Relaxed structures: I41/amd Sn(101) on P6/mmm SrAg5(0001)

6 cells of Sn(101) on 4 of SrAg5(0001), with [010] along [11-20]; the film is strained by −1.1% and −2.4% in the plane and +1.9% along its normal. The learned potential PET-MAD placed the film on the substrate, for up to three pairs of terminations. DFT then relaxed up to 6 Å on each side of the interface, with the rest of the substrate held and the rest of the film rigid, and the same atoms of each slab alone.

The interface (Ag60Sn60Sr12), relaxed in r2SCAN+rVV10:
132
Lattice="5.6969 0 0 0 19.7345 0 0 0 40.32" pbc="T T F"
Ag 2.843 0.004 7.308
Ag 1.418 2.469 7.307
Ag 4.268 2.471 7.306
Ag 5.691 4.938 7.308
Ag 1.419 7.405 7.306
Ag 4.267 7.403 7.307
Ag 2.843 9.871 7.308
Ag 1.418 12.336 7.307
Ag 4.268 12.338 7.306
Ag 5.691 14.805 7.308
Ag 1.419 17.272 7.306
Ag 4.267 17.27 7.307
Sr 0.004 0.002 9.441
Sr 2.852 4.936 9.441
Sr 0.004 9.87 9.441
Sr 2.852 14.803 9.441
Ag 2.849 1.65 9.561
Ag 0.004 3.293 9.562
Ag 0.001 6.583 9.561
Ag 2.852 8.226 9.562
Ag 2.849 11.517 9.561
Ag 0.004 13.16 9.562
Ag 0.001 16.451 9.561
Ag 2.852 18.093 9.562
Ag 2.848 0 11.821
Ag 1.424 2.467 11.821
Ag 4.273 2.467 11.821
Ag 0 4.934 11.821
Ag 1.424 7.4 11.821
Ag 4.273 7.4 11.821
Ag 2.848 9.867 11.821
Ag 1.424 12.334 11.821
Ag 4.273 12.334 11.821
Ag 0 14.801 11.821
Ag 1.424 17.268 11.821
Ag 4.273 17.268 11.821
Sr 0.002 -0.001 13.977
Sr 2.862 4.933 14.008
Sr 0.005 9.868 13.979
Sr 2.833 14.799 14.017
Ag 2.867 1.663 14.1
Ag 0.013 3.294 14.114
Ag 0.005 6.575 14.12
Ag 2.878 8.199 14.107
Ag 2.837 11.529 14.1
Ag 5.683 13.163 14.114
Ag 5.69 16.441 14.12
Ag 2.826 18.066 14.105
Ag 2.859 0 16.34
Ag 2.843 9.867 16.343
Ag 1.467 2.477 16.361
Ag 4.323 2.463 16.398
Ag 0.096 4.927 16.433
Ag 1.474 7.381 16.36
Ag 4.33 7.391 16.435
Ag 1.382 12.333 16.394
Ag 4.237 12.345 16.362
Ag 5.61 14.795 16.436
Ag 4.228 17.248 16.36
Ag 1.373 17.258 16.432
Sr 3.093 4.937 18.319
Sr 5.662 9.842 18.261
Sr 2.616 14.81 18.328
Sr 0.042 19.711 18.258
Ag 2.796 1.639 18.668
Ag 2.765 8.268 18.679
Ag 2.907 11.514 18.666
Ag 2.939 18.142 18.677
Ag 0.159 3.188 18.762
Ag 0.286 6.589 18.797
Ag 5.554 13.049 18.76
Ag 5.422 16.465 18.796
Sn 4.347 1.601 20.94
Sn 4.34 7.912 20.914
Sn 1.37 11.458 20.944
Sn 1.376 17.779 20.916
Sn 1.136 4.869 20.974
Sn 4.591 14.74 20.971
Sn 1.486 1.971 21.443
Sn 1.469 8.514 21.397
Sn 4.231 11.841 21.438
Sn 4.246 18.387 21.394
Sn 4.041 5.169 21.797
Sn 1.686 15.037 21.802
Sn 1.367 6.293 23.637
Sn 4.269 9.578 23.559
Sn 4.359 16.163 23.635
Sn 1.454 19.443 23.56
Sn 4.258 2.903 23.735
Sn 1.465 12.77 23.736
Sn 4.298 0.029 24.428
Sn 1.41 3.374 24.436
Sn 1.424 9.896 24.43
Sn 4.313 13.244 24.437
Sn 4.23 6.708 24.471
Sn 1.495 16.573 24.471
Sn 1.437 1.14 26.496
Sn 4.285 4.429 26.496
Sn 1.437 7.718 26.496
Sn 4.285 11.008 26.496
Sn 1.437 14.297 26.496
Sn 4.285 17.586 26.496
Sn 4.284 1.544 27.291
Sn 1.436 4.833 27.291
Sn 4.284 8.122 27.291
Sn 1.436 11.411 27.291
Sn 4.284 14.7 27.291
Sn 1.436 17.989 27.291
Sn 1.441 2.61 29.295
Sn 4.29 5.899 29.295
Sn 1.441 9.188 29.295
Sn 4.29 12.477 29.295
Sn 1.441 15.767 29.295
Sn 4.29 19.056 29.295
Sn 4.289 3.036 30.235
Sn 1.441 6.325 30.235
Sn 4.289 9.614 30.235
Sn 1.441 12.903 30.235
Sn 4.289 16.192 30.235
Sn 1.441 19.481 30.235
Sn 4.286 0.609 32.108
Sn 1.438 3.898 32.108
Sn 4.286 7.187 32.108
Sn 1.438 10.476 32.108
Sn 4.286 13.765 32.108
Sn 1.438 17.055 32.108
Sn 1.436 1.055 33.009
Sn 4.284 4.344 33.009
Sn 1.436 7.633 33.009
Sn 4.284 10.922 33.009
Sn 1.436 14.211 33.009
Sn 4.284 17.5 33.009

The strained slab of I41/amd Sn(101) alone (Sn60), relaxed in r2SCAN+rVV10:
60
Lattice="5.6969 0 0 0 19.7345 0 0 0 25.6" pbc="T T F"
Sn 4.288 1.663 6.644
Sn 1.439 4.952 6.644
Sn 4.288 8.242 6.644
Sn 1.439 11.531 6.644
Sn 4.288 14.82 6.644
Sn 1.439 18.109 6.644
Sn 1.439 2.107 7.592
Sn 4.288 5.396 7.592
Sn 1.439 8.686 7.592
Sn 4.288 11.975 7.592
Sn 1.439 15.264 7.592
Sn 4.288 18.553 7.592
Sn 4.291 2.974 9.425
Sn 1.442 6.263 9.425
Sn 4.291 9.552 9.425
Sn 1.442 12.841 9.425
Sn 4.291 16.13 9.425
Sn 1.442 19.419 9.425
Sn 4.291 0.12 10.384
Sn 1.442 3.409 10.384
Sn 4.291 6.698 10.384
Sn 1.442 9.987 10.384
Sn 4.291 13.277 10.384
Sn 1.442 16.566 10.384
Sn 1.443 1.159 12.401
Sn 4.292 4.448 12.401
Sn 1.443 7.737 12.401
Sn 4.292 11.026 12.401
Sn 1.443 14.315 12.401
Sn 4.292 17.604 12.401
Sn 4.291 1.562 13.196
Sn 1.442 4.851 13.196
Sn 4.291 8.14 13.196
Sn 1.442 11.43 13.196
Sn 4.291 14.719 13.196
Sn 1.442 18.008 13.196
Sn 1.448 2.629 15.2
Sn 4.296 5.918 15.2
Sn 1.448 9.207 15.2
Sn 4.296 12.496 15.2
Sn 1.448 15.785 15.2
Sn 4.296 19.074 15.2
Sn 4.296 3.054 16.14
Sn 1.448 6.343 16.14
Sn 4.296 9.632 16.14
Sn 1.448 12.921 16.14
Sn 4.296 16.21 16.14
Sn 1.448 19.5 16.14
Sn 4.293 0.628 18.013
Sn 1.444 3.917 18.013
Sn 4.293 7.206 18.013
Sn 1.444 10.495 18.013
Sn 4.293 13.784 18.013
Sn 1.444 17.073 18.013
Sn 1.442 1.074 18.914
Sn 4.291 4.363 18.914
Sn 1.442 7.652 18.914
Sn 4.291 10.941 18.914
Sn 1.442 14.23 18.914
Sn 4.291 17.519 18.914

The interface (Ag60Sn60Sr12), relaxed in r2SCAN+rVV10:
132
Lattice="5.6969 0 0 0 19.7345 0 0 0 40.32" pbc="T T F"
Ag 2.848 1.652 7.382
Ag 5.695 3.29 7.378
Ag 0 6.586 7.382
Ag 2.846 8.224 7.378
Ag 2.848 11.52 7.382
Ag 5.695 13.158 7.378
Ag 0 16.453 7.382
Ag 2.846 18.091 7.378
Sr 0.002 0.005 7.617
Sr 2.85 4.938 7.617
Sr 0.002 9.872 7.617
Sr 2.85 14.805 7.617
Ag 1.424 2.467 9.69
Ag 4.272 2.467 9.69
Ag 5.694 4.931 9.689
Ag 1.424 7.4 9.69
Ag 4.273 7.401 9.69
Ag 2.846 9.865 9.689
Ag 1.424 12.334 9.69
Ag 4.272 12.334 9.69
Ag 5.694 14.799 9.689
Ag 1.424 17.267 9.69
Ag 4.273 17.268 9.69
Ag 2.846 19.732 9.689
Sr 0 0 11.973
Ag 2.848 1.644 11.973
Ag 0 3.289 11.973
Sr 2.848 4.934 11.973
Ag 0 6.578 11.973
Ag 2.848 8.223 11.973
Sr 0 9.867 11.973
Ag 2.848 11.512 11.973
Ag 0 13.156 11.973
Sr 2.848 14.801 11.973
Ag 0 16.445 11.973
Ag 2.848 18.09 11.973
Ag 4.263 2.466 14.242
Ag 5.679 4.931 14.245
Ag 4.258 7.397 14.244
Ag 1.437 12.334 14.244
Ag 0.019 14.797 14.245
Ag 1.441 17.264 14.246
Ag 4.286 17.27 14.248
Ag 2.852 0.004 14.25
Ag 1.418 2.469 14.259
Ag 1.413 7.403 14.251
Ag 2.847 9.871 14.251
Ag 4.282 12.335 14.257
Ag 2.866 1.645 16.539
Ag 5.64 3.278 16.523
Ag 5.669 6.575 16.511
Ag 2.832 8.236 16.527
Sr 5.692 9.863 16.464
Ag 2.843 11.513 16.54
Ag 0.055 13.146 16.523
Ag 0.024 16.441 16.509
Ag 2.877 18.104 16.525
Sr 0.016 19.73 16.465
Sr 2.8 4.932 16.556
Sr 2.896 14.8 16.558
Ag 1.422 2.515 18.793
Ag 5.593 4.943 18.794
Ag 1.452 7.291 18.814
Ag 4.275 7.455 18.8
Ag 4.283 12.385 18.799
Ag 0.116 14.812 18.794
Ag 4.245 17.154 18.817
Ag 1.421 17.329 18.791
Ag 4.241 2.445 18.895
Ag 2.879 9.867 18.87
Ag 1.463 12.312 18.889
Ag 2.833 19.732 18.869
Sn 0.088 9.827 19.888
Sn 5.624 19.696 19.892
Sn 2.737 4.918 20.142
Sn 2.975 14.782 20.145
Sn 5.642 3.415 21.305
Sn 0.077 13.287 21.306
Sn 5.076 6.59 21.442
Sn 0.656 16.459 21.443
Sn 2.098 1.228 21.533
Sn 3.628 11.091 21.539
Sn 2.063 8.247 21.558
Sn 3.665 18.108 21.566
Sn 1.755 5.464 23.218
Sn 3.982 15.334 23.227
Sn 4.198 2.266 23.639
Sn 4.441 9.002 23.597
Sn 1.525 12.133 23.638
Sn 1.286 18.873 23.595
Sn 1.371 2.781 24.523
Sn 4.475 6.034 24.478
Sn 1.54 9.291 24.499
Sn 4.353 12.647 24.525
Sn 1.258 15.903 24.48
Sn 4.187 19.159 24.499
Sn 1.44 0.451 26.47
Sn 4.288 3.74 26.47
Sn 1.44 7.029 26.47
Sn 4.288 10.319 26.47
Sn 1.44 13.607 26.47
Sn 4.288 16.897 26.47
Sn 4.287 0.855 27.265
Sn 1.439 4.144 27.265
Sn 4.287 7.433 27.265
Sn 1.439 10.722 27.265
Sn 4.287 14.011 27.265
Sn 1.439 17.3 27.265
Sn 1.444 1.921 29.269
Sn 4.293 5.21 29.269
Sn 1.444 8.499 29.269
Sn 4.293 11.788 29.269
Sn 1.444 15.077 29.269
Sn 4.293 18.366 29.269
Sn 4.293 2.347 30.209
Sn 1.444 5.636 30.209
Sn 4.293 8.925 30.209
Sn 1.444 12.214 30.209
Sn 4.293 15.503 30.209
Sn 1.444 18.792 30.209
Sn 1.441 3.209 32.082
Sn 4.289 6.498 32.082
Sn 1.441 9.787 32.082
Sn 4.289 13.076 32.082
Sn 1.441 16.366 32.082
Sn 4.289 19.654 32.082
Sn 1.439 0.366 32.983
Sn 4.288 3.655 32.983
Sn 1.439 6.944 32.983
Sn 4.288 10.233 32.983
Sn 1.439 13.522 32.983
Sn 4.288 16.811 32.983
